Relaxed crystal structures

Pr2CuSi (P21/m), relaxed in r2SCAN:
{"group": "P2_1/m", "cell": {"a": 6.136, "b": 4.18, "c": 8.277, "beta": 110.02}, "sites": [["Pr", "2e", 0.204, 0.25, 0.4094], ["Pr", "2e", 0.2207, 0.25, 0.9438], ["Cu", "2e", 0.5862, 0.25, 0.7681], ["Si", "2e", 0.6455, 0.25, 0.2914]]}

Ni8AlSi2 (Immm), relaxed in r2SCAN:
{"group": "Immm", "cell": {"a": 3.645, "b": 6.216, "c": 10.685}, "sites": [["Ni", "4g", 0, 0.3007, 0], ["Ni", "4i", 0, 0, 0.1499], ["Ni", "8l", 0, 0.2211, 0.337], ["Al", "2b", 0, 0.5, 0.5], ["Si", "4j", 0.5, 0, 0.3117]]}

Ni8AlSi2 (R-3c), relaxed in r2SCAN:
{"group": "R-3c", "cell": {"a": 6.71, "c": 36.56}, "sites": [["Ni", "36f", 0.6671, 0.0464, 0.2175], ["Ni", "36f", 0.302, 0.9679, 0.1862], ["Ni", "12c", 0, 0, 0.2187], ["Ni", "12c", 0, 0, 0.0658], ["Al", "12c", 0, 0, 0.1545], ["Si", "6b", 0, 0, 0], ["Si", "18e", 0.321, 0, 0.25]]}

Dy3Rh7Si4 (C2/m), relaxed in r2SCAN:
{"group": "C2/m", "cell": {"a": 15.095, "b": 3.977, "c": 9.131, "beta": 124.97}, "sites": [["Dy", "2a", 0, 0, 0], ["Dy", "4i", 0.332, 0, 0.3373], ["Rh", "2c", 0, 0, 0.5], ["Rh", "4i", 0.1645, 0, 0.4217], ["Rh", "4i", 0.3037, 0, 0.9526], ["Rh", "4i", 0.4956, 0, 0.7299], ["Si", "4i", 0.1134, 0, 0.837], ["Si", "4i", 0.3339, 0, 0.7192]]}
